Relaxed point defects in InGeSe3 (P-31m)

Each is one defect in a periodic cell, named by the atoms that it adds and removes. Nearby atoms may have rearranged, and its site needn't be the most stable one. Unless it was free, the lattice is the bulk crystal's, which may come from another functional.

Cd in place of one In atom (CdGe10In9Se30, atomic moments summing to 0.7 μB), relaxed in r2SCAN+rVV10:
50
Lattice="-3.2999 -5.7156 6.7897 -9.8997 5.7156 0 -9.8997 -5.7156 -6.7897" pbc="T T T"
Ge -9.903 -5.704 -5.603
Se -11.05 -3.755 -4.994
Se -14.316 -1.965 -4.998
Se -17.511 0.009 -5.025
Se -12.044 -9.471 -1.835
Se -15.38 -7.697 -1.835
Se -18.791 -5.7 -1.78
Se -12.167 -5.683 -1.817
Se -15.368 -3.735 -1.818
Se -8.747 -3.727 -1.789
Se -18.649 -1.967 -1.796
Se -12.047 -1.996 -1.796
Se -5.438 -1.971 -1.788
Se -15.478 -0.007 -1.802
Se -8.87 0.001 -1.799
Se -12.058 1.983 -1.811
Ge -16.493 -5.723 -1.201
Ge -9.904 -5.705 -1.208
Ge -13.185 -0.008 -1.217
Ge -6.585 0.01 -1.18
In -16.455 -9.489 -0.017
In -19.766 -7.611 -0.001
Cd -13.196 -7.602 0.002
In -13.207 -3.861 -0.016
In -19.819 -3.781 -0.016
In -6.577 -3.803 -0.02
In -16.481 -1.923 -0.01
In -9.884 -1.898 -0.009
In -3.288 -1.89 -0.003
In -9.883 1.895 -0.019
Ge -16.484 -5.698 1.171
Ge -9.884 -5.719 1.195
Ge -13.191 -0.006 1.16
Ge -6.58 0.009 1.194
Se -10.983 -7.688 1.82
Se -14.22 -5.678 1.817
Se -7.582 -5.7 1.753
Se -17.648 -3.721 1.762
Se -11.025 -3.731 1.771
Se -4.421 -3.732 1.766
Se -14.313 -1.982 1.778
Se -7.714 -1.974 1.792
Se -10.901 -0.001 1.762
Se -4.287 0.019 1.778
Se -7.727 1.992 1.783
Se -11.016 3.723 1.765
Se -5.567 -5.717 4.996
Se -8.751 -3.734 4.993
Se -12.041 -1.995 5
Ge -13.173 0.001 5.571

Cd in place of one In atom (CdGe20In19Se60, charge -1), relaxed in r2SCAN+rVV10:
100
Lattice="9.8997 -5.7156 -6.7897 6.5998 11.4312 -6.7897 13.1996 0 6.7897" pbc="T T T"
Ge 16.481 5.721 -12.396
Se 15.357 3.716 -11.812
Se 18.775 5.712 -11.8
Se 14.361 1.989 -8.562
Se 11.033 3.73 -8.565
Se 17.645 3.739 -8.565
Se 14.206 5.709 -8.56
Se 20.81 5.716 -8.57
Se 11.042 7.7 -8.565
Se 17.642 7.696 -8.568
Ge 13.185 0.014 -7.975
Ge 9.903 5.715 -7.969
Ge 16.495 5.718 -7.968
Ge 23.102 5.725 -7.974
In 13.142 -3.775 -6.793
Cd 9.902 -1.904 -6.787
In 16.477 -1.908 -6.79
In 9.9 1.84 -6.791
In 16.495 1.905 -6.791
In 13.187 3.793 -6.787
In 19.801 3.816 -6.791
In 26.41 3.829 -6.794
In 13.194 7.621 -6.788
In 19.802 7.627 -6.789
In 9.89 9.542 -6.793
Ge 13.205 -0.019 -5.603
Ge 19.796 -0.001 -5.613
Ge 9.896 5.712 -5.602
Ge 16.497 5.718 -5.6
Ge 23.105 5.717 -5.606
Se 8.735 -3.766 -4.968
Se 15.342 -3.74 -5.01
Se 12.099 -1.981 -4.964
Se 18.647 -1.978 -5.021
Se 8.868 0.037 -4.965
Se 15.506 0.014 -5.017
Se 22.084 0.003 -5.011
Se 12.066 1.974 -5.009
Se 18.66 1.987 -5.018
Se 25.26 1.993 -5.022
Se 8.764 3.731 -5.011
Se 15.357 3.74 -5.001
Se 21.954 3.738 -5.013
Se 5.587 5.709 -5.019
Se 12.187 5.715 -5.006
Se 18.787 5.72 -5.005
Se 25.387 5.729 -5.014
Se 8.76 7.699 -5.011
Se 15.353 7.702 -5.005
Se 21.955 7.699 -5.011
Se 12.054 9.452 -5.01
Se 17.652 -3.738 -1.78
Se 7.745 -1.983 -1.775
Se 14.347 -1.983 -1.773
Se 20.903 -1.983 -1.824
Se 4.313 0.012 -1.779
Se 10.91 0 -1.784
Se 17.494 0.017 -1.777
Se 24.13 0.037 -1.826
Se 7.74 1.984 -1.774
Se 14.339 1.982 -1.776
Se 20.93 1.97 -1.782
Se 4.441 3.747 -1.782
Se 11.043 3.735 -1.785
Se 17.638 3.738 -1.788
Se 7.614 5.718 -1.791
Se 14.207 5.717 -1.789
Se 20.811 5.709 -1.776
Se 11.047 7.698 -1.783
Se 17.64 7.696 -1.793
Se 20.938 9.426 -1.772
Se 14.34 9.453 -1.781
Ge 6.595 0 -1.182
Ge 13.199 -0.002 -1.183
Ge 19.793 -0.02 -1.186
Ge 9.898 5.719 -1.191
Ge 16.498 5.72 -1.194
In 19.858 -3.771 -0.001
In 9.896 -1.904 -0.001
In 16.515 -1.902 -0.002
In 9.896 1.907 -0.003
In 16.503 1.907 0.001
In 13.194 3.813 -0.002
In 19.807 3.789 -0.001
In 13.206 7.625 -0.002
In 19.799 7.621 -0.003
Ge 6.595 0.005 1.186
Ge 13.197 0 1.186
Ge 19.813 0.014 1.186
Ge 16.498 5.721 1.174
Se 12.051 -1.98 1.782
Se 18.654 -1.964 1.779
Se 8.887 -0.002 1.78
Se 15.483 -0.003 1.781
Se 12.052 1.984 1.777
Se 18.635 1.991 1.772
Se 15.346 3.744 1.773
Se 10.923 -0.003 5.007
Se 14.365 1.947 4.964
Ge 13.219 0.008 5.601

Cd in place of one In atom (CdGe20In19Se60, charge +1), relaxed in r2SCAN+rVV10:
100
Lattice="9.8997 -5.7156 -6.7897 6.5998 11.4312 -6.7897 13.1996 0 6.7897" pbc="T T T"
Ge 16.486 5.722 -12.377
Se 15.353 3.726 -11.803
Se 18.779 5.717 -11.793
Se 14.359 1.986 -8.568
Se 11.039 3.731 -8.566
Se 17.644 3.737 -8.574
Se 14.209 5.715 -8.572
Se 20.81 5.719 -8.576
Se 11.044 7.702 -8.572
Se 17.643 7.698 -8.577
Ge 13.191 0.009 -7.99
Ge 9.904 5.717 -7.981
Ge 16.498 5.719 -7.981
Ge 23.099 5.722 -7.982
In 13.158 -3.793 -6.795
Cd 9.905 -1.905 -6.791
In 16.49 -1.903 -6.793
In 9.894 1.857 -6.788
In 16.5 1.912 -6.791
In 13.194 3.806 -6.789
In 19.8 3.817 -6.791
In 26.403 3.819 -6.792
In 13.196 7.619 -6.789
In 19.797 7.62 -6.789
In 9.895 9.537 -6.792
Ge 13.2 -0.02 -5.584
Ge 19.799 0 -5.601
Ge 9.896 5.715 -5.597
Ge 16.497 5.723 -5.598
Ge 23.097 5.715 -5.596
Se 8.736 -3.764 -4.973
Se 15.347 -3.734 -5.011
Se 12.096 -1.989 -4.964
Se 18.648 -1.977 -5.011
Se 8.874 0.034 -4.97
Se 15.498 0.013 -5.016
Se 22.087 0.003 -5.004
Se 12.062 1.971 -5.005
Se 18.658 1.985 -5.013
Se 25.255 1.988 -5.01
Se 8.76 3.733 -5.009
Se 15.356 3.744 -5.002
Se 21.95 3.735 -5.006
Se 5.585 5.712 -5.015
Se 12.185 5.714 -5.005
Se 18.785 5.72 -5.002
Se 25.384 5.72 -5.012
Se 8.758 7.7 -5.008
Se 15.353 7.704 -5.003
Se 21.952 7.7 -5.005
Se 12.056 9.456 -5.007
Se 17.647 -3.737 -1.782
Se 7.745 -1.978 -1.782
Se 14.341 -1.979 -1.78
Se 20.906 -1.991 -1.829
Se 4.314 0.004 -1.784
Se 10.905 0.002 -1.79
Se 17.5 0.012 -1.78
Se 24.128 0.034 -1.82
Se 7.745 1.984 -1.784
Se 14.337 1.984 -1.784
Se 20.929 1.968 -1.788
Se 4.44 3.742 -1.788
Se 11.042 3.733 -1.79
Se 17.638 3.737 -1.791
Se 7.616 5.718 -1.788
Se 14.206 5.717 -1.792
Se 20.813 5.715 -1.782
Se 11.048 7.7 -1.784
Se 17.641 7.694 -1.792
Se 20.938 9.438 -1.776
Se 14.342 9.455 -1.785
Ge 6.599 0.004 -1.192
Ge 13.193 0.003 -1.195
Ge 19.798 -0.022 -1.207
Ge 9.904 5.718 -1.196
Ge 16.495 5.718 -1.199
In 19.835 -3.788 0.001
In 9.898 -1.905 -0.002
In 16.506 -1.906 -0.002
In 9.896 1.908 -0.002
In 16.493 1.91 -0.002
In 13.196 3.818 -0.002
In 19.805 3.804 -0.003
In 13.204 7.624 -0.001
In 19.797 7.619 -0.002
Ge 6.601 0.007 1.197
Ge 13.193 0 1.194
Ge 19.813 0.008 1.2
Ge 16.495 5.719 1.185
Se 12.052 -1.981 1.783
Se 18.655 -1.967 1.784
Se 8.892 0.004 1.786
Se 15.483 -0.002 1.783
Se 12.054 1.985 1.785
Se 18.636 1.981 1.774
Se 15.347 3.741 1.78
Se 10.921 -0.001 5.007
Se 14.367 1.948 4.965
Ge 13.215 0.01 5.588

One interstitial H atom (Ge10HIn10Se30, charge +1), loosely relaxed in r2SCAN+rVV10:
51
Lattice="-3.2999 -5.7156 6.7897 -9.8997 5.7156 0 -9.8997 -5.7156 -6.7897" pbc="T T T"
Ge -9.979 -5.701 -5.529
Se -14.38 -1.985 -5.07
Se -11.059 -3.691 -4.968
Se -17.588 0.073 -4.807
H -7.936 -4.687 -3.693
Se -15.355 -7.702 -1.801
Se -18.794 -5.694 -1.779
Se -12.186 -5.711 -1.79
Se -15.366 -3.724 -1.809
Se -8.753 -3.748 -1.802
Se -18.62 -1.975 -1.798
Se -12.032 -1.982 -1.776
Se -5.435 -2.039 -1.804
Se -15.454 -0.018 -1.781
Se -8.877 -0.006 -1.812
Se -12.044 1.978 -1.802
Se -12.035 -9.442 -1.737
Ge -16.483 -5.708 -1.206
Ge -9.896 -5.729 -1.196
Ge -6.583 -0.057 -1.246
Ge -13.17 0 -1.172
In -13.196 -7.589 0.004
In -13.19 -3.803 -0.006
In -6.568 -3.823 0
In -19.756 -3.742 0.001
In -16.459 -1.903 0.013
In -3.283 -1.924 -0.002
In -9.9 -1.848 0.021
In -9.9 1.904 -0.009
Ge -6.567 0.019 1.123
Ge -16.507 -5.721 1.161
Ge -9.874 -5.69 1.171
Ge -13.189 0.007 1.197
Se -7.677 2.055 1.661
Se -11.015 -7.665 1.786
Se -14.226 -5.714 1.782
Se -7.587 -5.717 1.768
Se -17.645 -3.744 1.788
Se -11.023 -3.717 1.772
Se -4.427 -3.726 1.796
Se -14.303 -1.986 1.81
Se -7.716 -1.944 1.769
Se -10.896 0.028 1.804
Se -4.293 0.005 1.752
Se -11.045 3.715 1.831
Se -8.658 -3.872 4.826
Se -5.503 -5.734 5.028
Se -12.025 -1.979 5.028
Ge -13.133 0.005 5.682
In -9.704 -2.113 6.505
In -6.541 -3.836 6.774

One interstitial H atom (Ge10HIn10Se30, charge -3), relaxed in r2SCAN+rVV10:
51
Lattice="-3.2999 -5.7156 6.7897 -9.8997 5.7156 0 -9.8997 -5.7156 -6.7897" pbc="T T T"
Ge -9.881 -5.717 -5.119
Se -11.111 -3.512 -5.095
Se -17.251 0.001 -5.115
Se -14.31 -1.991 -5.039
H -9.861 -5.709 -3.402
Se -18.738 -5.78 -1.86
Se -15.387 -7.695 -1.839
Se -15.347 -3.717 -1.774
Se -12.062 -1.986 -1.773
Se -5.397 -1.957 -1.776
Se -15.495 -0.013 -1.767
Se -8.871 0.092 -1.785
Se -12.073 1.932 -1.85
Se -12.08 -9.519 -1.725
Se -12.387 -5.72 -1.708
Ge -9.867 -5.701 -1.684
Se -8.62 -3.478 -1.681
Se -18.551 -2.205 -1.7
Ge -16.484 -5.711 -1.201
Ge -13.207 -0.012 -1.185
Ge -6.585 0.004 -1.187
In -16.458 -9.499 -0.04
In -13.176 -7.61 -0.008
In -19.783 -3.817 -0.007
In -13.198 -3.831 0.018
In -6.611 -3.803 0.04
In -16.502 -1.927 0.031
In -9.887 -1.891 0.02
In -3.273 -1.899 -0.043
In -9.89 1.918 -0.008
Ge -9.888 -5.714 0.79
Ge -16.485 -5.708 1.176
Ge -13.192 0.014 1.187
Ge -6.575 0.023 1.184
Se -10.982 -7.623 1.708
Se -7.673 -5.72 1.717
Se -10.992 -3.781 1.699
Se -11.164 3.518 1.682
Se -14.228 -5.652 1.829
Se -17.573 -3.725 1.83
Se -4.486 -3.747 1.777
Se -14.309 -1.965 1.802
Se -10.906 -0.064 1.79
Se -4.288 0.023 1.76
Se -7.71 2.004 1.768
Se -7.704 -1.923 1.857
Se -8.752 -3.744 4.969
Se -5.495 -5.705 5.069
Se -12.08 -1.929 5.078
Ge -13.174 0.007 5.987
In -9.861 -1.889 6.739

One interstitial H atom (Ge10HIn10Se30, atomic moments summing to 0.6 μB), loosely relaxed in r2SCAN+rVV10:
51
Lattice="-3.2999 -5.7156 6.7897 -9.8997 5.7156 0 -9.8997 -5.7156 -6.7897" pbc="T T T"
Ge -9.933 -5.714 -5.578
Se -11.045 -3.722 -4.992
Se -14.307 -1.98 -4.994
Se -17.556 0.071 -4.804
H -8.006 -4.63 -3.726
Se -18.736 -5.63 -1.856
Se -15.349 -7.692 -1.799
Se -12.169 -5.726 -1.793
Se -15.32 -3.717 -1.808
Se -8.755 -3.731 -1.805
Se -18.625 -1.972 -1.803
Se -12.022 -1.976 -1.778
Se -5.439 -2.007 -1.79
Se -15.459 0 -1.78
Se -8.857 -0.009 -1.811
Se -12.04 1.973 -1.798
Se -12.034 -9.478 -1.745
Ge -16.472 -5.692 -1.208
Ge -9.882 -5.722 -1.201
Ge -13.173 0.002 -1.179
Ge -6.576 -0.02 -1.192
In -16.505 -9.506 0.003
In -13.194 -7.621 -0.005
In -19.731 -3.796 -0.007
In -13.175 -3.81 -0.011
In -6.563 -3.812 0.005
In -16.459 -1.911 -0.009
In -9.888 -1.861 0.022
In -3.277 -1.915 -0.006
In -9.853 1.902 -0.008
Ge -16.48 -5.739 1.164
Ge -9.864 -5.702 1.166
Ge -13.187 -0.004 1.189
Ge -6.584 0 1.181
Se -10.999 -7.685 1.765
Se -14.187 -5.713 1.766
Se -7.582 -5.731 1.767
Se -17.608 -3.748 1.785
Se -11.022 -3.739 1.777
Se -4.416 -3.735 1.795
Se -14.318 -1.988 1.791
Se -7.712 -1.996 1.777
Se -10.901 0.013 1.796
Se -4.292 -0.005 1.768
Se -7.715 1.97 1.78
Se -11.018 3.72 1.807
Se -8.712 -3.798 4.909
Se -12.162 -2.03 4.876
Se -5.552 -5.694 5.046
Ge -13.158 -0.043 5.624
In -9.861 -1.968 6.598

One interstitial H atom (Ge20HIn20Se60, charge -1), relaxed in r2SCAN+rVV10:
101
Lattice="9.8997 -5.7156 -6.7897 6.5998 11.4312 -6.7897 13.1996 0 6.7897" pbc="T T T"
Ge 16.495 5.713 -11.939
Se 15.284 3.62 -11.783
Se 18.915 5.712 -11.784
H 16.499 5.714 -10.191
Se 14.336 1.966 -8.585
Se 17.704 3.626 -8.582
Se 11.021 3.723 -8.565
Se 14.092 5.715 -8.585
Se 20.825 5.718 -8.589
Se 11.022 7.703 -8.565
Se 17.707 7.8 -8.585
Ge 16.502 5.715 -8.399
Ge 13.197 -0.004 -7.969
Ge 9.892 5.717 -7.967
Ge 23.103 5.715 -7.973
In 13.19 -3.809 -6.776
In 9.905 -1.912 -6.778
In 9.898 1.909 -6.787
In 16.492 1.909 -6.793
In 13.205 3.806 -6.796
In 19.8 3.819 -6.798
In 26.399 3.812 -6.778
In 13.208 7.626 -6.803
In 19.799 7.618 -6.797
In 9.89 9.52 -6.778
Ge 16.504 5.714 -5.947
Ge 13.2 -0.001 -5.601
Ge 19.799 0.001 -5.597
Ge 9.896 5.718 -5.597
Ge 23.096 5.715 -5.604
Se 15.385 3.784 -5.102
Se 18.735 5.716 -5.101
Se 15.388 7.648 -5.109
Se 15.379 -3.723 -5.011
Se 8.688 -3.62 -4.997
Se 12.061 -1.969 -4.984
Se 18.657 -1.98 -5.006
Se 8.883 0.023 -5.011
Se 15.49 0.002 -5.009
Se 22.087 -0.004 -5.004
Se 12.06 1.986 -5.01
Se 18.658 1.98 -5.005
Se 25.233 1.961 -5.012
Se 8.755 3.735 -5.006
Se 21.952 3.734 -5.013
Se 5.582 5.685 -5.007
Se 12.182 5.71 -5.008
Se 25.372 5.712 -4.987
Se 8.754 7.687 -4.985
Se 21.95 7.7 -5.011
Se 12.078 9.44 -5.015
Se 17.645 -3.734 -1.776
Se 7.746 -1.972 -1.801
Se 14.362 -1.964 -1.776
Se 20.94 -1.978 -1.784
Se 4.319 0.005 -1.781
Se 10.917 0.026 -1.78
Se 17.51 0.005 -1.785
Se 24.108 -0.004 -1.774
Se 7.744 1.98 -1.781
Se 14.347 1.987 -1.781
Se 20.94 1.98 -1.782
Se 4.438 3.727 -1.774
Se 11.041 3.734 -1.776
Se 17.64 3.721 -1.784
Se 7.614 5.694 -1.776
Se 14.212 5.706 -1.787
Se 20.802 5.714 -1.776
Se 11.061 7.685 -1.777
Se 17.638 7.682 -1.784
Se 14.347 9.445 -1.777
Se 20.907 9.5 -1.673
Ge 6.602 -0.002 -1.188
Ge 13.203 0.009 -1.175
Ge 19.798 -0.001 -1.191
Ge 9.901 5.716 -1.178
Ge 16.5 5.708 -1.193
In 19.799 -3.819 0.009
In 9.897 -1.909 -0.011
In 16.498 -1.9 0.003
In 9.899 1.908 0.005
In 16.5 1.903 0.002
In 6.599 3.806 0.001
In 13.197 3.811 0
In 19.798 3.805 -0.003
In 13.2 7.615 -0.002
In 19.8 7.623 0.015
Ge 6.607 -0.003 1.182
Ge 13.197 0.006 1.197
Ge 19.795 -0.001 1.18
Ge 16.494 5.704 1.179
Se 12.057 -1.969 1.787
Se 18.633 -1.968 1.777
Se 8.896 0 1.78
Se 15.485 0.008 1.79
Se 12.056 1.993 1.787
Se 18.656 1.981 1.778
Se 15.349 3.726 1.784
Se 10.966 -0.002 5.108
Se 14.311 1.927 5.112
Ge 13.193 0.001 5.97

One interstitial Ni atom (Ge10In10NiSe30, charge +2, atomic moments summing to 1.8 μB), loosely relaxed in r2SCAN+rVV10:
51
Lattice="-3.2999 -5.7156 6.7897 -9.8997 5.7156 0 -9.8997 -5.7156 -6.7897" pbc="T T T"
Ge -9.888 -5.655 -5.507
Se -11.071 -3.692 -4.963
Se -14.366 -2.035 -4.994
Se -17.461 0.113 -4.97
Ni -6.617 -3.81 -3.396
Se -12.135 -9.429 -1.801
Se -15.409 -7.677 -1.793
Se -18.794 -5.761 -1.819
Se -12.176 -5.74 -1.765
Se -8.672 -3.787 -1.814
Se -15.385 -3.714 -1.765
Se -5.539 -2.078 -1.843
Se -18.596 -2.011 -1.827
Se -12.056 -1.98 -1.802
Se -8.946 0.001 -1.834
Se -15.487 0.113 -1.823
Se -12.04 2.04 -1.795
Ge -6.652 -0.04 -1.294
Ge -9.87 -5.772 -1.214
Ge -13.165 0.048 -1.24
Ge -16.527 -5.693 -1.146
In -19.834 -3.838 -0.164
In -13.302 -7.633 -0.012
In -13.196 -3.819 -0.011
In -16.52 -1.891 -0.004
In -9.937 -1.798 0.018
In -9.875 1.92 0.006
In -3.302 1.873 -0.016
In -6.59 -3.774 0.138
In -3.139 -1.93 0.116
Ge -13.239 0.012 1.14
Ge -6.586 -0.031 1.087
Ge -16.524 -5.77 1.234
Ge -9.831 -5.708 1.176
Se -11.015 -3.734 1.742
Se -4.317 -0.033 1.747
Se -7.695 1.974 1.713
Se -10.945 -7.74 1.776
Se -7.557 -5.753 1.805
Se -14.212 -5.714 1.799
Se -17.744 -3.792 1.813
Se -4.412 -3.704 1.812
Se -14.356 -1.979 1.754
Se -7.78 -1.945 1.793
Se -10.962 0.04 1.787
Se -10.931 3.743 1.9
Se -8.733 -3.823 4.885
Se -12.03 -1.968 5.04
Se -5.564 -5.755 5.071
Ge -13.172 -0.001 5.693
In -9.8 -2.022 6.686

One interstitial Ni atom (Ge10In10NiSe30, charge +4), relaxed in r2SCAN+rVV10:
51
Lattice="-3.2999 -5.7156 6.7897 -9.8997 5.7156 0 -9.8997 -5.7156 -6.7897" pbc="T T T"
Ge -9.871 -5.617 -5.429
Se -14.405 -2.042 -5.015
Se -11.074 -3.657 -4.941
Se -17.431 0.164 -4.877
Ni -6.619 -3.819 -3.397
Se -8.611 -3.811 -1.881
Se -5.582 -2.136 -1.933
Se -15.499 0.167 -1.867
Se -12.146 -9.413 -1.776
Se -15.434 -7.666 -1.794
Se -18.811 -5.763 -1.833
Se -12.162 -5.742 -1.78
Se -15.381 -3.705 -1.775
Se -18.565 -2.043 -1.823
Se -12.06 -1.966 -1.795
Se -8.985 -0.023 -1.844
Se -12.053 2.089 -1.765
Ge -6.681 -0.081 -1.374
Ge -9.847 -5.8 -1.255
Ge -13.161 0.078 -1.27
Ge -16.547 -5.669 -1.147
In -19.846 -3.857 -0.17
In -13.348 -7.618 -0.032
In -13.204 -3.827 -0.019
In -16.516 -1.895 0.001
In -9.869 1.931 -0.003
In -3.29 1.859 -0.002
In -6.583 -3.755 0.144
In -9.978 -1.743 0.069
In -3.051 -1.925 0.245
Ge -6.58 -0.053 1.042
Ge -13.279 0.02 1.14
Ge -9.805 -5.707 1.179
Ge -16.551 -5.781 1.257
Se -7.671 1.976 1.649
Se -11.02 -3.749 1.731
Se -10.908 -7.762 1.811
Se -7.527 -5.755 1.788
Se -14.221 -5.716 1.798
Se -4.432 -3.691 1.826
Se -14.362 -1.985 1.765
Se -7.801 -1.939 1.777
Se -4.331 -0.022 1.756
Se -10.995 0.074 1.796
Se -17.798 -3.801 1.857
Se -10.868 3.754 1.974
Se -8.707 -3.892 4.823
Se -12.035 -1.964 5.041
Se -5.548 -5.78 5.131
Ge -13.149 0.006 5.741
In -9.752 -2.102 6.574

One interstitial Ni atom (Ge10In10NiSe30), relaxed in r2SCAN+rVV10:
51
Lattice="-3.2999 -5.7156 6.7897 -9.8997 5.7156 0 -9.8997 -5.7156 -6.7897" pbc="T T T"
In -13.197 -3.817 -6.765
In -16.497 -1.913 -6.771
Ge -9.871 -5.707 -5.555
Se -11.026 -3.727 -4.99
Se -14.336 -1.973 -4.982
Se -17.491 -0.109 -4.892
Se -12.217 -9.44 -1.933
Se -18.731 -5.857 -1.916
Se -18.574 -1.87 -1.915
Se -12.183 -5.719 -1.786
Se -15.383 -3.735 -1.782
Se -8.777 -3.729 -1.773
Se -12.054 -1.974 -1.78
Se -5.458 -1.994 -1.762
Se -15.468 -0.008 -1.757
Se -8.882 0.011 -1.755
Se -12.052 1.99 -1.78
Se -15.356 -7.688 -1.742
Ge -13.179 0.011 -1.166
Ge -6.596 -0.014 -1.158
Ge -16.495 -5.71 -1.126
Ge -9.91 -5.705 -1.144
In -19.815 -3.816 -0.62
In -13.197 -7.607 0.018
In -13.196 -3.802 0.001
In -6.61 -3.827 0.011
In -16.49 -1.91 0.022
In -9.892 -1.898 0.013
In -3.3 -1.911 0.02
In -9.898 1.902 0.017
Ge -9.905 -5.747 1.234
Ge -13.191 0.002 1.201
Ge -6.607 -0.023 1.209
Ge -16.52 -5.681 1.253
Se -14.205 -5.703 1.774
Se -7.613 -5.738 1.799
Ni -19.782 -3.817 1.798
Se -11.029 -3.722 1.767
Se -4.459 -3.743 1.789
Se -14.309 -1.979 1.814
Se -7.723 -2.015 1.809
Se -10.906 0.004 1.799
Se -4.319 -0.005 1.802
Se -7.738 1.962 1.804
Se -11.035 3.734 1.786
Se -11.138 -7.652 1.921
Se -17.537 -3.645 1.933
Se -5.598 -5.725 5.034
Se -8.771 -3.749 5.019
Se -12.054 -1.98 5.017
Ge -13.211 -0.018 5.647

One interstitial Ni atom (Ge10In10NiSe30, charge -2), loosely relaxed in r2SCAN+rVV10:
51
Lattice="-3.2999 -5.7156 6.7897 -9.8997 5.7156 0 -9.8997 -5.7156 -6.7897" pbc="T T T"
Se -11.242 -3.519 -5.094
Se -17.204 0.027 -5.146
Se -14.445 -2.113 -5.039
Ge -9.938 -5.716 -4.693
Ni -15.009 0.026 -4.189
Se -18.731 -5.705 -1.856
Se -8.767 -3.689 -1.868
Se -18.645 -1.975 -1.898
Se -15.414 0.013 -1.882
Se -15.373 -7.639 -1.846
Se -12.228 -5.724 -1.829
Se -15.36 -3.767 -1.817
Se -12.056 -1.989 -1.825
Se -5.448 -1.974 -1.813
Se -8.889 0.035 -1.789
Se -12.057 1.965 -1.85
Se -12.16 -9.557 -1.645
Ge -9.909 -5.704 -1.357
Ge -13.146 0.007 -1.197
Ge -6.599 0.003 -1.196
Ge -16.517 -5.717 -1.087
In -19.812 -3.775 -0.098
In -6.622 -3.794 -0.068
In -16.471 -1.912 -0.114
In -13.235 -7.638 -0.015
In -13.203 -3.802 -0.04
In -9.903 -1.883 -0.045
In -3.296 -1.918 0.012
In -9.922 1.935 0.041
Ge -9.91 -5.72 1.034
Ge -13.207 -0.004 1.175
Ge -6.608 0.006 1.174
Ge -16.478 -5.714 1.309
Se -11.06 -7.642 1.735
Se -7.624 -5.721 1.663
Se -11.011 -3.732 1.708
Se -17.723 -3.55 1.736
Se -7.739 -1.993 1.742
Se -14.151 -5.643 1.758
Se -4.527 -3.783 1.753
Se -14.336 -1.985 1.753
Se -10.925 -0.073 1.777
Se -4.332 0.006 1.751
Se -7.766 1.948 1.788
Se -11.228 3.493 1.792
Se -8.753 -3.767 4.914
Se -5.439 -5.779 5.154
Se -12.119 -1.913 5.176
Ge -13.173 -0.016 6.313
In -6.56 -3.855 6.658
In -9.883 -1.916 6.713

One interstitial Ni atom (Ge10In10NiSe30, charge -4), loosely relaxed in r2SCAN+rVV10:
51
Lattice="-3.2999 -5.7156 6.7897 -9.8997 5.7156 0 -9.8997 -5.7156 -6.7897" pbc="T T T"
Se -14.509 -2.188 -5.159
Se -17.195 0.044 -5.238
Se -11.215 -3.527 -5.078
Ge -9.932 -5.731 -4.697
Ni -15.045 -0.012 -4.293
Se -18.847 -1.958 -2.071
Se -15.333 0.142 -2.01
Se -18.666 -5.701 -1.894
Se -15.325 -3.815 -1.882
Se -12.005 1.96 -1.855
Se -15.358 -7.667 -1.822
Se -12.228 -5.681 -1.775
Se -8.786 -3.746 -1.823
Se -12.042 -1.965 -1.819
Se -5.497 -2.013 -1.813
Se -8.89 0.008 -1.775
Se -12.138 -9.556 -1.648
Ge -9.931 -5.727 -1.235
Ge -13.149 0.023 -1.191
Ge -6.595 -0.017 -1.2
Ge -16.459 -5.716 -1.054
In -16.537 -1.778 -0.162
In -19.705 -3.745 -0.144
In -3.332 -1.949 -0.057
In -13.214 -7.642 -0.011
In -6.624 -3.907 0.049
In -13.29 -3.739 -0.042
In -9.895 -1.924 -0.021
In -9.916 1.939 0.034
Ge -9.9 -5.707 1.164
Ge -13.192 -0.023 1.193
Ge -6.615 0.008 1.173
Ge -16.445 -5.717 1.355
Se -11.042 -7.681 1.748
Se -11.089 -3.727 1.709
Se -17.627 -3.555 1.699
Se -11.274 3.506 1.733
Se -14.104 -5.642 1.761
Se -4.469 -3.802 1.817
Se -14.266 -1.975 1.849
Se -7.744 -1.974 1.774
Se -10.89 -0.058 1.759
Se -4.346 -0.085 1.752
Se -7.776 1.96 1.766
Se -7.738 -5.564 1.992
Se -8.781 -3.789 4.876
Se -5.453 -5.759 5.142
Se -12.123 -1.901 5.149
Ge -13.182 -0.002 6.301
In -9.867 -1.913 6.614
In -6.571 -3.857 6.692

One interstitial Ni atom (Ge10In10NiSe30, charge -3, atomic moments summing to 0.7 μB), loosely relaxed in r2SCAN+rVV10:
51
Lattice="-3.2999 -5.7156 6.7897 -9.8997 5.7156 0 -9.8997 -5.7156 -6.7897" pbc="T T T"
Se -17.204 0.034 -5.173
Se -11.223 -3.525 -5.078
Se -14.482 -2.162 -5.081
Ge -9.934 -5.721 -4.684
Ni -15.033 -0.005 -4.211
Se -18.703 -1.967 -1.959
Se -18.698 -5.702 -1.852
Se -8.776 -3.702 -1.871
Se -15.39 0.035 -1.908
Se -12.048 1.965 -1.854
Se -15.364 -7.645 -1.824
Se -12.244 -5.705 -1.827
Se -15.349 -3.8 -1.839
Se -12.051 -1.97 -1.83
Se -5.472 -1.989 -1.826
Se -8.897 0.031 -1.796
Se -12.144 -9.55 -1.636
Ge -9.927 -5.709 -1.361
Ge -13.15 0.014 -1.182
Ge -6.603 -0.004 -1.216
Ge -16.49 -5.719 -1.037
In -19.762 -3.76 -0.105
In -13.237 -3.773 -0.051
In -16.49 -1.879 -0.105
In -13.225 -7.635 -0.003
In -6.624 -3.831 -0.034
In -9.9 -1.898 -0.048
In -3.312 -1.929 -0.016
In -9.924 1.938 0.029
Ge -9.908 -5.703 1.039
Ge -13.193 -0.008 1.194
Ge -6.614 0.006 1.157
Ge -16.46 -5.724 1.368
Se -11.047 -7.641 1.73
Se -11.039 -3.724 1.691
Se -17.687 -3.561 1.745
Se -7.74 -1.986 1.744
Se -4.345 -0.043 1.747
Se -7.676 -5.655 1.766
Se -14.119 -5.631 1.767
Se -4.504 -3.787 1.778
Se -14.302 -1.974 1.802
Se -10.9 -0.069 1.77
Se -7.778 1.947 1.771
Se -11.243 3.495 1.767
Se -8.766 -3.781 4.883
Se -5.441 -5.766 5.153
Se -12.116 -1.902 5.165
Ge -13.174 -0.008 6.314
In -6.568 -3.85 6.679
In -9.877 -1.922 6.68
